Relaxed surfaces of Ti3O (P312)

Miller indices refer to the conventional cell with roughly a = 5.1 Å, c = 14.2 Å. A slab's termination, or an adsorbate's site, needn't be the most stable one. Unless it was free, the lattice is the bulk crystal's, which may come from another functional.

A (11-23) slab (24 O and 72 Ti atoms), relaxed in RPBE:
96
Lattice="8.9988 0 0 -4.4994 16.3755 0 0 0 21.895" pbc="T T F"
O 4.483 1.227 7.32
O 7.524 1.238 7.335
O 0.026 6.683 7.315
O 5.972 6.676 7.319
O 4.521 12.147 7.321
O 1.476 12.164 7.331
Ti 1.503 5.169 7.458
Ti 4.482 5.169 7.46
Ti 7.509 5.249 7.472
Ti 0.006 10.643 7.461
Ti 5.985 10.624 7.455
Ti 2.994 10.728 7.488
Ti -1.491 16.083 7.455
Ti 4.527 16.104 7.463
Ti 1.5 16.175 7.473
Ti 3.086 2.717 7.75
Ti -3.084 13.641 7.746
Ti -0.081 2.74 7.754
Ti 5.994 2.702 7.826
Ti -1.503 8.143 7.807
Ti 1.401 8.196 7.758
Ti 4.592 8.187 7.758
Ti 3.007 13.631 7.826
Ti 0.084 13.667 7.751
Ti 7.518 0.945 9.605
Ti 4.47 0.96 9.615
Ti 0.024 6.422 9.614
Ti 2.996 6.438 9.644
Ti 5.974 6.398 9.598
Ti -1.498 11.88 9.641
Ti 1.49 11.891 9.611
Ti 4.518 11.882 9.611
Ti 1.498 0.981 9.657
O 0.009 2.487 9.818
O 2.981 2.491 9.822
O 4.485 7.947 9.819
O 1.516 7.951 9.817
O -2.981 13.405 9.816
O -0.018 13.404 9.812
Ti 1.5 4.01 9.961
Ti 4.454 4.006 9.986
Ti 7.534 4.01 9.983
Ti 0.028 9.466 9.993
Ti 2.999 9.469 9.965
Ti 5.973 9.463 9.988
Ti -1.503 14.931 9.956
Ti 1.459 14.932 9.99
Ti 4.543 14.931 9.988
Ti -0.045 2.175 11.909
Ti 3.035 2.172 11.912
Ti 5.999 2.171 11.934
Ti -1.503 7.626 11.939
Ti 1.459 7.625 11.905
Ti 4.543 7.625 11.907
Ti -3.026 13.094 11.907
Ti 0.028 13.091 11.902
Ti 2.999 13.088 11.93
O 4.508 3.694 12.077
O 7.481 3.691 12.074
O -0.018 9.152 12.083
O 6.018 9.152 12.079
O 1.516 14.606 12.078
O 4.485 14.61 12.076
Ti 5.997 5.2 12.238
Ti -0.03 5.222 12.28
Ti 3.019 5.236 12.29
Ti -1.498 10.677 12.254
Ti 1.49 10.666 12.284
Ti 4.518 10.675 12.284
Ti 0.024 16.135 12.281
Ti 2.996 16.119 12.251
Ti -3.025 16.159 12.297
Ti 4.418 3.441 14.141
Ti 1.495 3.479 14.069
Ti 7.586 3.464 14.146
Ti 0.084 8.89 14.145
Ti 3.007 8.926 14.069
Ti 5.915 8.916 14.149
Ti -1.503 14.414 14.088
Ti 1.401 14.361 14.137
Ti 4.592 14.37 14.137
Ti 3.009 0.932 14.423
Ti -0.017 1.012 14.435
Ti 6.002 1.012 14.437
Ti 1.5 6.382 14.422
Ti -1.491 6.474 14.44
Ti 4.527 6.453 14.432
Ti 2.994 11.829 14.407
Ti -3.013 11.933 14.44
Ti 0.006 11.914 14.434
O 3.024 4.943 14.56
O -0.017 4.954 14.575
O 1.476 10.393 14.564
O 4.521 10.41 14.574
O -3.027 15.881 14.576
O 0.026 15.874 14.58

A (11-23) slab with H added as an adsorbate (1 H, 24 O and 72 Ti atoms), relaxed in RPBE with the first 48 atoms held:
97
Lattice="8.9988 0 0 -4.4994 16.3755 0 0 0 21.895" pbc="T T F"
O 4.483 1.227 6.07
O 7.524 1.238 6.085
O 0.026 6.683 6.065
O 5.972 6.676 6.069
O 4.521 12.147 6.071
O 1.476 12.164 6.081
Ti 1.503 5.169 6.208
Ti 4.482 5.169 6.21
Ti 7.509 5.249 6.222
Ti 0.006 10.643 6.211
Ti 5.985 10.624 6.205
Ti 2.994 10.728 6.238
Ti -1.491 16.083 6.205
Ti 4.527 16.104 6.213
Ti 1.5 16.175 6.223
Ti -0.081 2.74 6.504
Ti 3.086 2.717 6.5
Ti 1.401 8.196 6.508
Ti 4.592 8.187 6.508
Ti -3.084 13.641 6.496
Ti 0.084 13.667 6.501
Ti 5.994 2.702 6.576
Ti -1.503 8.143 6.557
Ti 3.007 13.631 6.576
Ti 5.974 6.398 8.348
Ti 7.518 0.945 8.355
Ti 1.498 0.981 8.407
Ti 4.47 0.96 8.365
Ti 0.024 6.422 8.364
Ti 2.996 6.438 8.394
Ti -1.498 11.88 8.391
Ti 1.49 11.891 8.361
Ti 4.518 11.882 8.361
O 0.009 2.487 8.568
O 2.981 2.491 8.572
O 4.485 7.947 8.569
O 1.516 7.951 8.567
O -2.981 13.405 8.566
O -0.018 13.404 8.562
Ti 1.5 4.01 8.711
Ti 4.454 4.006 8.736
Ti 7.534 4.01 8.733
Ti 0.028 9.466 8.743
Ti 2.999 9.469 8.715
Ti 5.973 9.463 8.738
Ti -1.503 14.931 8.706
Ti 1.459 14.932 8.74
Ti 4.543 14.931 8.738
Ti 1.462 7.627 10.647
Ti -0.045 2.174 10.659
Ti 3.036 2.17 10.662
Ti 6 2.171 10.685
Ti -1.502 7.623 10.699
Ti 4.536 7.619 10.657
Ti -3.028 13.095 10.656
Ti 0.025 13.088 10.652
Ti 2.998 13.089 10.676
O 4.509 3.693 10.827
O 7.481 3.691 10.825
O -0.021 9.15 10.831
O 6.012 9.155 10.836
O 1.515 14.605 10.827
O 4.485 14.611 10.824
Ti -0.026 5.222 11.026
Ti 3.018 5.231 11.034
Ti 5.999 5.199 10.99
Ti -1.501 10.671 11.01
Ti 1.483 10.665 11.038
Ti 4.511 10.677 11.025
Ti 0.023 16.134 11.031
Ti 2.995 16.118 11.002
Ti -3.026 16.16 11.048
Ti 1.496 3.484 12.813
Ti 3.006 8.927 12.819
Ti -1.502 14.411 12.835
Ti 4.423 3.438 12.892
Ti 7.582 3.463 12.898
Ti 0.102 8.884 12.889
Ti 5.915 8.899 12.894
Ti 1.401 14.358 12.887
Ti 4.594 14.369 12.885
Ti 3.009 0.934 13.173
Ti -0.018 1.012 13.185
Ti 6 1.01 13.187
Ti 1.509 6.391 13.166
Ti 4.531 6.429 13.202
Ti -1.477 6.453 13.222
Ti 2.998 11.83 13.152
Ti -3.005 11.917 13.185
Ti 0.01 11.91 13.189
O -0.015 4.966 13.314
O 3.034 4.956 13.299
O 1.483 10.39 13.319
O 4.528 10.41 13.299
O -3.025 15.881 13.325
O 0.023 15.873 13.328
H 6.019 7.365 14.106

A (11-23) slab with H added as an adsorbate (1 H, 24 O and 72 Ti atoms), relaxed in RPBE with the first 48 atoms held:
97
Lattice="8.9988 0 0 -4.4994 16.3755 0 0 0 21.895" pbc="T T F"
O 4.483 1.227 6.07
O 7.524 1.238 6.085
O 0.026 6.683 6.065
O 5.972 6.676 6.069
O 4.521 12.147 6.071
O 1.476 12.164 6.081
Ti 1.503 5.169 6.208
Ti 4.482 5.169 6.21
Ti 7.509 5.249 6.222
Ti 0.006 10.643 6.211
Ti 5.985 10.624 6.205
Ti 2.994 10.728 6.238
Ti -1.491 16.083 6.205
Ti 4.527 16.104 6.213
Ti 1.5 16.175 6.223
Ti -0.081 2.74 6.504
Ti 3.086 2.717 6.5
Ti 1.401 8.196 6.508
Ti 4.592 8.187 6.508
Ti -3.084 13.641 6.496
Ti 0.084 13.667 6.501
Ti 5.994 2.702 6.576
Ti -1.503 8.143 6.557
Ti 3.007 13.631 6.576
Ti 5.974 6.398 8.348
Ti 7.518 0.945 8.355
Ti 1.498 0.981 8.407
Ti 4.47 0.96 8.365
Ti 0.024 6.422 8.364
Ti 2.996 6.438 8.394
Ti -1.498 11.88 8.391
Ti 1.49 11.891 8.361
Ti 4.518 11.882 8.361
O 0.009 2.487 8.568
O 2.981 2.491 8.572
O 4.485 7.947 8.569
O 1.516 7.951 8.567
O -2.981 13.405 8.566
O -0.018 13.404 8.562
Ti 1.5 4.01 8.711
Ti 4.454 4.006 8.736
Ti 7.534 4.01 8.733
Ti 0.028 9.466 8.743
Ti 2.999 9.469 8.715
Ti 5.973 9.463 8.738
Ti -1.503 14.931 8.706
Ti 1.459 14.932 8.74
Ti 4.543 14.931 8.738
Ti -0.045 2.17 10.658
Ti 3.034 2.169 10.662
Ti 5.999 2.168 10.682
Ti -1.503 7.624 10.688
Ti 1.46 7.624 10.654
Ti 4.542 7.626 10.657
Ti -3.022 13.09 10.656
Ti 0.023 13.089 10.651
Ti 2.998 13.098 10.655
O 4.509 3.691 10.826
O 7.481 3.687 10.823
O -0.016 9.152 10.83
O 6.017 9.152 10.826
O 1.502 14.603 10.837
O 4.499 14.607 10.834
Ti -0.029 5.219 11.029
Ti 3.023 5.235 11.042
Ti 5.999 5.199 10.989
Ti -1.497 10.671 10.996
Ti 1.484 10.677 11.04
Ti 4.523 10.685 11.04
Ti 0.02 16.138 11.028
Ti 2.994 16.109 10.993
Ti -3.022 16.16 11.043
Ti 1.495 3.473 12.819
Ti 3.008 8.933 12.814
Ti 4.417 3.434 12.892
Ti 7.586 3.456 12.896
Ti 0.088 8.891 12.892
Ti 5.914 8.916 12.897
Ti 1.46 14.33 12.902
Ti 4.534 14.342 12.9
Ti -1.503 14.407 12.854
Ti 3.009 0.922 13.169
Ti -0.015 1 13.181
Ti 6.001 0.999 13.18
Ti 1.503 6.382 13.17
Ti -1.486 6.473 13.188
Ti 4.53 6.452 13.181
Ti -2.995 11.916 13.184
Ti -0.011 11.899 13.18
Ti 2.994 11.861 13.202
O 3.025 4.939 13.31
O -0.014 4.951 13.323
O 1.488 10.406 13.31
O 4.513 10.423 13.321
O -3.04 15.857 13.306
O 0.039 15.85 13.307
H 3.003 13.635 13.979

A (0001) slab (6 O and 18 Ti atoms), relaxed in r2SCAN with the first 8 atoms held:
24
Lattice="5.131 0 0 -2.5655 4.4436 0 0 0 27.6679" pbc="T T F"
Ti 3.434 0.028 12.1
Ti 0.872 1.456 12.1
Ti 3.39 2.96 12.1
Ti -0.823 1.484 14.323
Ti 1.692 2.989 14.323
Ti -0.869 4.414 14.323
O 0 0 15.579
O 0 2.962 15.579
Ti 0.851 1.495 7.393
Ti -1.697 2.959 7.393
Ti 0.846 4.433 7.393
Ti 1.691 0.033 9.571
Ti 4.257 1.448 9.571
Ti 1.749 2.963 9.571
O 0 0 10.842
O 2.566 1.481 10.843
Ti 0.832 1.481 16.841
Ti -1.699 2.983 16.841
Ti 0.867 4.424 16.841
Ti 1.664 0.083 19.093
Ti 4.227 1.4 19.093
Ti 1.805 2.961 19.093
O 0 0 20.035
O 2.566 1.481 20.044

A (11-26) slab (36 O and 108 Ti atoms), relaxed in r2SCAN with the first 54 atoms held:
144
Lattice="8.8872 0 0 0 20.9564 0 0 0 25.1481" pbc="T T F"
O 0 3.769 10.832
O 2.962 3.769 10.832
O 0 10.753 10.833
O 5.925 10.752 10.835
O 0 17.741 10.831
O 5.925 17.742 10.829
Ti 1.484 2.312 11.196
Ti 4.414 2.278 11.165
Ti 7.433 2.275 11.162
Ti 1.456 9.258 11.166
Ti 4.471 9.261 11.169
Ti 7.404 9.293 11.198
Ti 1.458 16.253 11.161
Ti 4.467 16.253 11.161
Ti 7.406 16.282 11.189
Ti 2.96 0.129 12.206
Ti 0.028 0.161 12.236
Ti 5.899 0.164 12.239
Ti 2.989 7.147 12.243
Ti 5.927 7.11 12.208
Ti 8.858 7.144 12.24
Ti 0.023 14.126 12.243
Ti 2.962 14.096 12.216
Ti 5.902 14.126 12.243
O 4.444 5.653 12.573
O 7.406 5.653 12.573
O 1.481 12.636 12.575
O 4.444 12.638 12.574
O 1.481 19.627 12.57
O 4.444 19.625 12.572
Ti 2.989 4.159 12.903
Ti 5.927 4.197 12.937
Ti 8.858 4.162 12.906
Ti 0.028 11.145 12.909
Ti 5.899 11.142 12.907
Ti 2.96 11.178 12.939
Ti 0.023 18.137 12.902
Ti 5.902 18.137 12.902
Ti 2.962 18.167 12.93
Ti 7.404 2.014 13.947
Ti 1.484 8.995 13.949
Ti 1.456 2.049 13.98
Ti 4.471 2.046 13.977
Ti 4.414 9.029 13.981
Ti 7.433 9.032 13.984
Ti 1.458 16.01 13.984
Ti 4.467 16.01 13.984
Ti 7.406 15.981 13.957
O 0 0.553 14.312
O 5.925 0.555 14.311
O 0 7.538 14.314
O 2.962 7.538 14.314
O 0 14.522 14.315
O 5.925 14.521 14.316
O 0.027 6.613 7.446
O 8.825 20.604 7.449
O 3.064 20.573 7.453
Ti 1.49 19.572 7.732
Ti 4.408 5.404 7.809
Ti 1.485 5.471 7.808
Ti 7.399 5.537 7.788
Ti 1.496 12.418 7.833
Ti 4.422 12.41 7.831
Ti 7.395 12.511 7.813
Ti 4.477 19.372 7.813
Ti 7.403 19.422 7.805
Ti 3.061 3.318 8.84
Ti 8.809 3.372 8.843
Ti 5.845 10.35 8.831
Ti 0.08 10.373 8.824
Ti 5.888 17.23 8.827
Ti 0.049 17.287 8.836
Ti 5.907 3.364 8.919
Ti 2.964 10.326 8.883
O 4.466 1.845 9.015
O 7.398 1.877 9.024
O 4.459 8.837 9.031
O 1.479 8.862 9.02
O 1.474 15.82 9.025
O 4.434 15.81 9.023
Ti 2.972 17.322 8.964
Ti 0.019 7.4 9.337
Ti 3.028 0.372 9.358
Ti 8.851 0.414 9.357
Ti 5.941 0.463 9.438
Ti 2.955 7.447 9.421
Ti 5.865 7.354 9.423
Ti 0.017 14.364 9.42
Ti 2.955 14.43 9.385
Ti 5.895 14.352 9.424
Ti 1.486 5.252 10.481
Ti 4.392 5.277 10.511
Ti 7.447 5.286 10.511
Ti 7.405 12.235 10.496
Ti 1.456 12.264 10.529
Ti 4.469 12.254 10.53
Ti 1.437 19.249 10.489
Ti 4.506 19.243 10.507
Ti 7.398 19.211 10.464
Ti 4.384 6.043 14.635
Ti 1.44 13.013 14.626
Ti 4.495 13.01 14.624
Ti 1.456 20.003 14.625
Ti 4.474 19.992 14.628
Ti 7.448 6.034 14.653
Ti 1.491 6.073 14.674
Ti 7.405 13.039 14.663
Ti 7.407 20.024 14.669
Ti 2.955 3.865 15.703
Ti 5.943 10.843 15.746
Ti 8.876 10.908 15.72
Ti 3.011 10.955 15.737
Ti 2.952 17.833 15.744
Ti 0.036 17.888 15.706
Ti 0.038 3.922 15.782
Ti 5.863 3.943 15.783
Ti 5.895 17.88 15.821
O 1.485 2.47 16.126
O 4.435 2.466 16.114
O 4.449 9.474 16.121
O 7.413 9.454 16.126
O 1.468 16.418 16.115
O 4.428 16.414 16.13
Ti 2.945 0.99 16.234
Ti 5.916 7.958 16.186
Ti 2.967 14.913 16.233
Ti 0.095 0.969 16.31
Ti 5.844 0.962 16.298
Ti 8.833 7.992 16.304
Ti 3.001 8.055 16.313
Ti 0.061 14.927 16.326
Ti 5.851 14.936 16.321
Ti 1.489 5.859 17.338
Ti 4.408 5.901 17.325
Ti 1.47 12.767 17.328
Ti 4.461 12.857 17.327
Ti 7.391 12.858 17.326
Ti 4.415 19.81 17.337
Ti 1.476 19.874 17.328
Ti 7.394 5.707 17.412
Ti 7.393 19.751 17.362
O 0.064 4.684 17.696
O 5.823 4.702 17.689
O 5.879 18.672 17.7
